Relaxed structures from a DFT study of HfCl4 adsorbed on diamond(100)-(2×1), with one H on each dimer atom

They can include metastable forms and reference structures, such as a clean host or a free molecule. Learned potentials proposed many of the starting structures, and made any amorphous part.

A slab (C128Cl4H32Hf), relaxed in r2SCAN+rVV10 with the first 64 atoms held:
165
Lattice="10.0616 0 0 0 10.0616 0 0 0 29" pbc="T T F"
H 0 0.053 5.001
H 2.515 0.054 5
H 5.031 0.055 5
H 7.546 0.054 5
H 0 2.539 5.028
H 2.516 2.54 5.028
H 5.031 2.541 5.029
H 7.546 2.54 5.028
H 0 5.085 5
H 2.516 5.085 5
H 5.031 5.085 5.001
H 7.546 5.085 5
H 0 7.57 5.028
H 2.517 7.57 5.029
H 5.031 7.57 5.028
H 7.545 7.57 5.029
C 0 0.473 6.012
C 2.515 0.473 6.011
C 5.031 0.474 6.012
C 7.546 0.473 6.011
C 0 2.096 6.029
C 2.515 2.097 6.029
C 5.031 2.097 6.03
C 7.546 2.097 6.029
C 0 5.504 6.012
C 2.515 5.504 6.012
C 5.031 5.504 6.012
C 7.546 5.504 6.012
C 0 7.127 6.03
C 2.516 7.127 6.03
C 5.031 7.127 6.029
C 7.546 7.127 6.03
C 1.258 0.11 6.818
C 3.773 0.11 6.818
C 6.288 0.11 6.818
C 8.804 0.11 6.818
C 1.258 2.446 6.843
C 3.773 2.446 6.844
C 6.289 2.446 6.844
C 8.804 2.446 6.843
C 1.258 5.141 6.818
C 3.773 5.141 6.819
C 6.288 5.141 6.819
C 8.804 5.141 6.818
C 1.258 7.477 6.843
C 3.774 7.477 6.843
C 6.288 7.477 6.843
C 8.804 7.477 6.843
C 1.258 3.808 7.638
C 3.773 3.808 7.638
C 6.289 3.808 7.638
C 8.804 3.808 7.638
C 1.258 8.839 7.638
C 3.773 8.839 7.638
C 6.288 8.839 7.638
C 8.804 8.839 7.638
C 1.258 1.258 7.823
C 3.773 1.258 7.823
C 6.288 1.258 7.823
C 8.804 1.258 7.823
C 1.258 6.289 7.823
C 3.773 6.289 7.824
C 6.288 6.289 7.824
C 8.804 6.289 7.823
C 0 3.808 8.563
C 2.515 3.808 8.563
C 5.031 3.808 8.564
C 7.546 3.808 8.563
C 0 8.839 8.563
C 2.515 8.839 8.563
C 5.031 8.839 8.564
C 7.546 8.839 8.563
C 0 1.261 8.675
C 2.515 1.261 8.675
C 5.031 1.261 8.675
C 7.546 1.261 8.675
C 0 6.292 8.675
C 2.515 6.292 8.675
C 5.03 6.292 8.675
C 7.546 6.292 8.675
C 0 2.556 9.457
C 2.515 2.555 9.457
C 5.031 2.556 9.457
C 7.546 2.556 9.457
C 0 7.587 9.456
C 2.515 7.587 9.456
C 5.031 7.587 9.457
C 7.546 7.587 9.456
C 0 0.008 9.569
C 2.515 0.008 9.569
C 5.031 0.008 9.569
C 7.546 0.008 9.569
C 0 5.039 9.568
C 2.515 5.039 9.569
C 5.031 5.039 9.569
C 7.546 5.039 9.568
C 1.258 2.558 10.309
C 3.773 2.558 10.309
C 6.288 2.558 10.308
C 8.804 2.558 10.308
C 1.258 7.589 10.308
C 3.773 7.589 10.308
C 6.289 7.589 10.308
C 8.804 7.589 10.307
C 1.258 0.009 10.495
C 3.773 0.009 10.495
C 6.288 0.009 10.494
C 8.804 0.009 10.494
C 1.258 5.04 10.493
C 3.773 5.04 10.494
C 6.288 5.039 10.494
C 8.804 5.039 10.493
C 1.258 1.371 11.29
C 3.773 1.371 11.29
C 6.288 1.371 11.289
C 8.804 1.371 11.289
C 1.258 3.707 11.313
C 3.773 3.707 11.314
C 6.288 3.707 11.313
C 8.804 3.707 11.313
C 1.258 6.402 11.287
C 3.773 6.402 11.289
C 6.288 6.401 11.289
C 8.804 6.401 11.287
C 1.258 8.737 11.313
C 3.773 8.737 11.313
C 6.288 8.737 11.313
C 8.804 8.737 11.313
C 0 1.721 12.103
C 2.515 1.721 12.103
C 5.031 1.721 12.103
C 7.546 1.721 12.103
C 0 3.344 12.12
C 2.515 3.344 12.12
C 5.031 3.344 12.12
C 7.546 3.344 12.12
C 0.001 6.75 12.099
C 2.515 6.752 12.103
C 5.03 6.752 12.102
C 7.547 6.751 12.102
C 0 8.373 12.119
C 2.515 8.374 12.12
C 5.03 8.374 12.12
C 7.546 8.374 12.118
H 0 1.28 13.105
H 2.515 1.28 13.106
H 5.032 1.28 13.105
H 7.545 1.28 13.104
H -0.001 3.764 13.132
H 2.515 3.764 13.132
H 5.031 3.764 13.132
H 7.547 3.763 13.132
H 0.002 6.306 13.098
H 2.514 6.31 13.105
H 5.03 6.31 13.104
H 7.548 6.307 13.104
H 0.002 8.793 13.131
H 2.515 8.793 13.132
H 5.03 8.794 13.13
H 7.544 8.802 13.126
Cl 8.643 0.166 15.629
Cl 6.032 7.485 15.714
Cl 9.699 6.606 15.879
Hf 8.101 8.154 16.473
Cl 8.033 8.298 18.766

A slab (C128Cl4H32Hf), relaxed in r2SCAN+rVV10 with the first 64 atoms held:
165
Lattice="10.0616 0 0 0 10.0616 0 0 0 29" pbc="T T F"
H 0 0.053 5.001
H 2.515 0.054 5
H 5.031 0.055 5
H 7.546 0.054 5
H 0 2.539 5.028
H 2.516 2.54 5.028
H 5.031 2.541 5.029
H 7.546 2.54 5.028
H 0 5.085 5
H 2.516 5.085 5
H 5.031 5.085 5.001
H 7.546 5.085 5
H 0 7.57 5.028
H 2.517 7.57 5.029
H 5.031 7.57 5.028
H 7.545 7.57 5.029
C 0 0.473 6.012
C 2.515 0.473 6.011
C 5.031 0.474 6.012
C 7.546 0.473 6.011
C 0 2.096 6.029
C 2.515 2.097 6.029
C 5.031 2.097 6.03
C 7.546 2.097 6.029
C 0 5.504 6.012
C 2.515 5.504 6.012
C 5.031 5.504 6.012
C 7.546 5.504 6.012
C 0 7.127 6.03
C 2.516 7.127 6.03
C 5.031 7.127 6.029
C 7.546 7.127 6.03
C 1.258 0.11 6.818
C 3.773 0.11 6.818
C 6.288 0.11 6.818
C 8.804 0.11 6.818
C 1.258 2.446 6.843
C 3.773 2.446 6.844
C 6.289 2.446 6.844
C 8.804 2.446 6.843
C 1.258 5.141 6.818
C 3.773 5.141 6.819
C 6.288 5.141 6.819
C 8.804 5.141 6.818
C 1.258 7.477 6.843
C 3.774 7.477 6.843
C 6.288 7.477 6.843
C 8.804 7.477 6.843
C 1.258 3.808 7.638
C 3.773 3.808 7.638
C 6.289 3.808 7.638
C 8.804 3.808 7.638
C 1.258 8.839 7.638
C 3.773 8.839 7.638
C 6.288 8.839 7.638
C 8.804 8.839 7.638
C 1.258 1.258 7.823
C 3.773 1.258 7.823
C 6.288 1.258 7.823
C 8.804 1.258 7.823
C 1.258 6.289 7.823
C 3.773 6.289 7.824
C 6.288 6.289 7.824
C 8.804 6.289 7.823
C 0 3.809 8.563
C 2.515 3.809 8.563
C 5.031 3.808 8.563
C 7.546 3.809 8.563
C 0 8.839 8.563
C 2.515 8.839 8.563
C 5.03 8.839 8.563
C 7.546 8.839 8.563
C 0 1.261 8.675
C 2.515 1.261 8.675
C 5.03 1.261 8.675
C 7.546 1.261 8.675
C 0 6.292 8.675
C 2.515 6.292 8.675
C 5.031 6.292 8.675
C 7.546 6.292 8.675
C 0 2.556 9.456
C 2.515 2.556 9.457
C 5.031 2.556 9.456
C 7.546 2.556 9.456
C 0 7.587 9.457
C 2.515 7.587 9.457
C 5.031 7.587 9.457
C 7.546 7.587 9.456
C 0 0.008 9.569
C 2.515 0.008 9.569
C 5.031 0.008 9.569
C 7.546 0.008 9.568
C 0 5.039 9.569
C 2.515 5.039 9.569
C 5.031 5.039 9.569
C 7.546 5.039 9.569
C 1.258 2.558 10.309
C 3.773 2.558 10.308
C 6.288 2.558 10.307
C 8.804 2.558 10.307
C 1.258 7.589 10.309
C 3.773 7.589 10.308
C 6.289 7.589 10.308
C 8.804 7.589 10.308
C 1.258 0.009 10.495
C 3.773 0.009 10.494
C 6.288 0.009 10.494
C 8.804 0.009 10.494
C 1.258 5.04 10.495
C 3.773 5.04 10.494
C 6.289 5.04 10.494
C 8.804 5.04 10.494
C 1.258 1.371 11.29
C 3.773 1.371 11.289
C 6.288 1.371 11.288
C 8.804 1.371 11.288
C 1.258 3.707 11.314
C 3.773 3.707 11.313
C 6.288 3.707 11.312
C 8.804 3.707 11.313
C 1.258 6.402 11.29
C 3.773 6.402 11.289
C 6.288 6.402 11.288
C 8.804 6.402 11.289
C 1.258 8.738 11.314
C 3.773 8.738 11.313
C 6.288 8.738 11.313
C 8.804 8.738 11.313
C 0 1.721 12.103
C 2.516 1.721 12.103
C 5.031 1.72 12.102
C 7.547 1.72 12.1
C 0 3.344 12.12
C 2.516 3.344 12.12
C 5.031 3.343 12.118
C 7.546 3.342 12.117
C 0 6.752 12.103
C 2.516 6.752 12.103
C 5.031 6.752 12.101
C 7.546 6.752 12.102
C 0 8.375 12.12
C 2.516 8.375 12.12
C 5.031 8.375 12.119
C 7.546 8.375 12.119
H 2.516 1.28 13.105
H 5.03 1.28 13.104
H 7.548 1.278 13.101
H 10.06 1.28 13.105
H 2.517 3.764 13.132
H 5.029 3.764 13.13
H 7.549 3.764 13.128
H 10.06 3.764 13.131
H -0.001 6.311 13.105
H 2.517 6.311 13.105
H 5.032 6.312 13.102
H 7.545 6.312 13.104
H -0.001 8.794 13.132
H 2.516 8.794 13.132
H 5.031 8.793 13.131
H 7.546 8.794 13.131
Cl 6.473 1.953 15.746
Cl 8.507 5.145 15.676
Cl 4.73 5.297 15.758
Hf 6.59 4.136 16.462
Cl 6.64 4.157 18.761

A slab (C128Cl4H32Hf), relaxed in r2SCAN+rVV10 with the first 64 atoms held:
165
Lattice="10.0616 0 0 0 10.0616 0 0 0 29" pbc="T T F"
H 0 0.053 5.001
H 2.515 0.054 5
H 5.031 0.055 5
H 7.546 0.054 5
H 0 2.539 5.028
H 2.516 2.54 5.028
H 5.031 2.541 5.029
H 7.546 2.54 5.028
H 0 5.085 5
H 2.516 5.085 5
H 5.031 5.085 5.001
H 7.546 5.085 5
H 0 7.57 5.028
H 2.517 7.57 5.029
H 5.031 7.57 5.028
H 7.545 7.57 5.029
C 0 0.473 6.012
C 2.515 0.473 6.011
C 5.031 0.474 6.012
C 7.546 0.473 6.011
C 0 2.096 6.029
C 2.515 2.097 6.029
C 5.031 2.097 6.03
C 7.546 2.097 6.029
C 0 5.504 6.012
C 2.515 5.504 6.012
C 5.031 5.504 6.012
C 7.546 5.504 6.012
C 0 7.127 6.03
C 2.516 7.127 6.03
C 5.031 7.127 6.029
C 7.546 7.127 6.03
C 1.258 0.11 6.818
C 3.773 0.11 6.818
C 6.288 0.11 6.818
C 8.804 0.11 6.818
C 1.258 2.446 6.843
C 3.773 2.446 6.844
C 6.289 2.446 6.844
C 8.804 2.446 6.843
C 1.258 5.141 6.818
C 3.773 5.141 6.819
C 6.288 5.141 6.819
C 8.804 5.141 6.818
C 1.258 7.477 6.843
C 3.774 7.477 6.843
C 6.288 7.477 6.843
C 8.804 7.477 6.843
C 1.258 3.808 7.638
C 3.773 3.808 7.638
C 6.289 3.808 7.638
C 8.804 3.808 7.638
C 1.258 8.839 7.638
C 3.773 8.839 7.638
C 6.288 8.839 7.638
C 8.804 8.839 7.638
C 1.258 1.258 7.823
C 3.773 1.258 7.823
C 6.288 1.258 7.823
C 8.804 1.258 7.823
C 1.258 6.289 7.823
C 3.773 6.289 7.824
C 6.288 6.289 7.824
C 8.804 6.289 7.823
C 0 3.808 8.563
C 2.515 3.809 8.563
C 5.031 3.808 8.563
C 7.546 3.809 8.563
C 0 8.839 8.563
C 2.515 8.839 8.563
C 5.031 8.839 8.563
C 7.546 8.839 8.563
C 0 1.261 8.675
C 2.515 1.261 8.675
C 5.031 1.261 8.675
C 7.546 1.261 8.675
C 0 6.292 8.675
C 2.515 6.292 8.675
C 5.031 6.292 8.675
C 7.546 6.292 8.675
C 0 2.556 9.457
C 2.515 2.555 9.457
C 5.031 2.555 9.457
C 7.546 2.555 9.456
C 0 7.586 9.456
C 2.515 7.587 9.457
C 5.03 7.587 9.457
C 7.546 7.587 9.456
C 0 0.009 9.569
C 2.515 0.008 9.569
C 5.031 0.009 9.569
C 7.546 0.009 9.568
C 0 5.039 9.569
C 2.515 5.039 9.569
C 5.031 5.039 9.569
C 7.546 5.039 9.569
C 1.258 2.558 10.308
C 3.773 2.558 10.308
C 6.289 2.558 10.308
C 8.804 2.558 10.308
C 1.258 7.589 10.309
C 3.773 7.589 10.308
C 6.288 7.59 10.308
C 8.804 7.589 10.307
C 1.258 0.009 10.494
C 3.773 0.009 10.494
C 6.288 0.009 10.494
C 8.804 0.009 10.494
C 1.258 5.04 10.494
C 3.773 5.04 10.494
C 6.289 5.04 10.494
C 8.804 5.04 10.494
C 1.258 1.371 11.29
C 3.773 1.371 11.289
C 6.288 1.371 11.289
C 8.804 1.371 11.289
C 1.258 3.707 11.313
C 3.773 3.707 11.312
C 6.288 3.707 11.312
C 8.804 3.707 11.313
C 1.258 6.402 11.29
C 3.773 6.402 11.289
C 6.288 6.402 11.289
C 8.804 6.402 11.289
C 1.258 8.738 11.314
C 3.773 8.738 11.313
C 6.288 8.738 11.312
C 8.804 8.738 11.312
C 0 1.722 12.103
C 2.516 1.722 12.103
C 5.031 1.722 12.102
C 7.546 1.721 12.103
C 0 3.344 12.12
C 2.516 3.344 12.12
C 5.031 3.344 12.118
C 7.546 3.344 12.119
C 0 6.752 12.103
C 2.515 6.752 12.103
C 5.031 6.753 12.102
C 7.546 6.754 12.1
C 0 8.375 12.12
C 2.516 8.375 12.12
C 5.031 8.376 12.119
C 7.547 8.377 12.117
H 0 1.281 13.105
H 2.516 1.281 13.105
H 5.031 1.282 13.105
H 7.546 1.28 13.105
H 0 3.764 13.131
H 2.517 3.764 13.131
H 5.031 3.763 13.127
H 7.546 3.762 13.131
H 0 6.311 13.105
H 2.516 6.311 13.106
H 5.029 6.311 13.104
H 7.548 6.31 13.103
H 2.516 8.795 13.131
H 5.03 8.795 13.13
H 7.549 8.797 13.127
H 10.06 8.795 13.131
Cl 8.766 5.116 15.646
Cl 5.011 4.728 15.786
Cl 6.534 8.175 15.774
Hf 6.804 5.999 16.471
Cl 6.892 5.967 18.767

A slab (C128Cl4H32Hf), relaxed in r2SCAN+rVV10 with the first 64 atoms held:
165
Lattice="10.0616 0 0 0 10.0616 0 0 0 29" pbc="T T F"
H 0 0.053 5.001
H 2.515 0.054 5
H 5.031 0.055 5
H 7.546 0.054 5
H 0 2.539 5.028
H 2.516 2.54 5.028
H 5.031 2.541 5.029
H 7.546 2.54 5.028
H 0 5.085 5
H 2.516 5.085 5
H 5.031 5.085 5.001
H 7.546 5.085 5
H 0 7.57 5.028
H 2.517 7.57 5.029
H 5.031 7.57 5.028
H 7.545 7.57 5.029
C 0 0.473 6.012
C 2.515 0.473 6.011
C 5.031 0.474 6.012
C 7.546 0.473 6.011
C 0 2.096 6.029
C 2.515 2.097 6.029
C 5.031 2.097 6.03
C 7.546 2.097 6.029
C 0 5.504 6.012
C 2.515 5.504 6.012
C 5.031 5.504 6.012
C 7.546 5.504 6.012
C 0 7.127 6.03
C 2.516 7.127 6.03
C 5.031 7.127 6.029
C 7.546 7.127 6.03
C 1.258 0.11 6.818
C 3.773 0.11 6.818
C 6.288 0.11 6.818
C 8.804 0.11 6.818
C 1.258 2.446 6.843
C 3.773 2.446 6.844
C 6.289 2.446 6.844
C 8.804 2.446 6.843
C 1.258 5.141 6.818
C 3.773 5.141 6.819
C 6.288 5.141 6.819
C 8.804 5.141 6.818
C 1.258 7.477 6.843
C 3.774 7.477 6.843
C 6.288 7.477 6.843
C 8.804 7.477 6.843
C 1.258 3.808 7.638
C 3.773 3.808 7.638
C 6.289 3.808 7.638
C 8.804 3.808 7.638
C 1.258 8.839 7.638
C 3.773 8.839 7.638
C 6.288 8.839 7.638
C 8.804 8.839 7.638
C 1.258 1.258 7.823
C 3.773 1.258 7.823
C 6.288 1.258 7.823
C 8.804 1.258 7.823
C 1.258 6.289 7.823
C 3.773 6.289 7.824
C 6.288 6.289 7.824
C 8.804 6.289 7.823
C 0 3.808 8.563
C 2.515 3.808 8.563
C 5.031 3.808 8.563
C 7.546 3.809 8.563
C 0 8.839 8.563
C 2.515 8.839 8.563
C 5.031 8.839 8.563
C 7.546 8.839 8.563
C 0 1.261 8.675
C 2.515 1.261 8.675
C 5.031 1.261 8.675
C 7.546 1.261 8.675
C 0 6.292 8.675
C 2.515 6.292 8.675
C 5.031 6.292 8.675
C 7.546 6.292 8.675
C 0 2.556 9.457
C 2.515 2.556 9.457
C 5.031 2.556 9.457
C 7.546 2.555 9.457
C 0 7.587 9.457
C 2.515 7.586 9.456
C 5.031 7.587 9.457
C 7.546 7.587 9.456
C 0 0.008 9.569
C 2.515 0.009 9.569
C 5.031 0.009 9.569
C 7.546 0.009 9.569
C 0 5.039 9.569
C 2.515 5.039 9.569
C 5.031 5.039 9.569
C 7.546 5.039 9.569
C 1.258 2.558 10.308
C 3.773 2.558 10.308
C 6.288 2.558 10.308
C 8.804 2.558 10.308
C 1.258 7.589 10.308
C 3.772 7.589 10.308
C 6.289 7.589 10.308
C 8.804 7.589 10.308
C 1.258 0.009 10.494
C 3.773 0.009 10.494
C 6.289 0.009 10.494
C 8.804 0.009 10.494
C 1.258 5.04 10.494
C 3.773 5.04 10.495
C 6.288 5.04 10.494
C 8.804 5.04 10.494
C 1.258 1.371 11.29
C 3.773 1.371 11.289
C 6.288 1.371 11.289
C 8.804 1.371 11.289
C 1.258 3.707 11.313
C 3.773 3.707 11.313
C 6.288 3.707 11.313
C 8.804 3.707 11.313
C 1.258 6.402 11.288
C 3.773 6.402 11.289
C 6.288 6.402 11.289
C 8.805 6.402 11.288
C 1.258 8.738 11.313
C 3.773 8.738 11.311
C 6.288 8.738 11.312
C 8.804 8.738 11.313
C 0 1.721 12.103
C 2.515 1.721 12.103
C 5.031 1.721 12.103
C 7.546 1.721 12.103
C 0 3.344 12.12
C 2.515 3.344 12.12
C 5.031 3.344 12.12
C 7.546 3.344 12.119
C 0.001 6.752 12.101
C 2.515 6.753 12.103
C 5.03 6.754 12.103
C 7.546 6.753 12.101
C 0 8.375 12.119
C 2.516 8.375 12.119
C 5.03 8.377 12.117
C 7.546 8.376 12.119
H 0 1.28 13.105
H 2.516 1.28 13.105
H 5.031 1.28 13.105
H 7.545 1.281 13.106
H -0.001 3.764 13.131
H 2.516 3.764 13.131
H 5.03 3.764 13.13
H 7.547 3.763 13.13
H 0.002 6.309 13.102
H 2.515 6.312 13.105
H 5.029 6.313 13.105
H 7.548 6.303 13.101
H 0 8.794 13.131
H 2.517 8.795 13.131
H 5.028 8.8 13.124
H 7.546 8.799 13.13
Cl 6.288 4.897 15.622
Cl 9.169 7.351 15.741
Cl 5.627 8.619 15.862
Hf 7.034 6.904 16.475
Cl 7.055 6.763 18.769
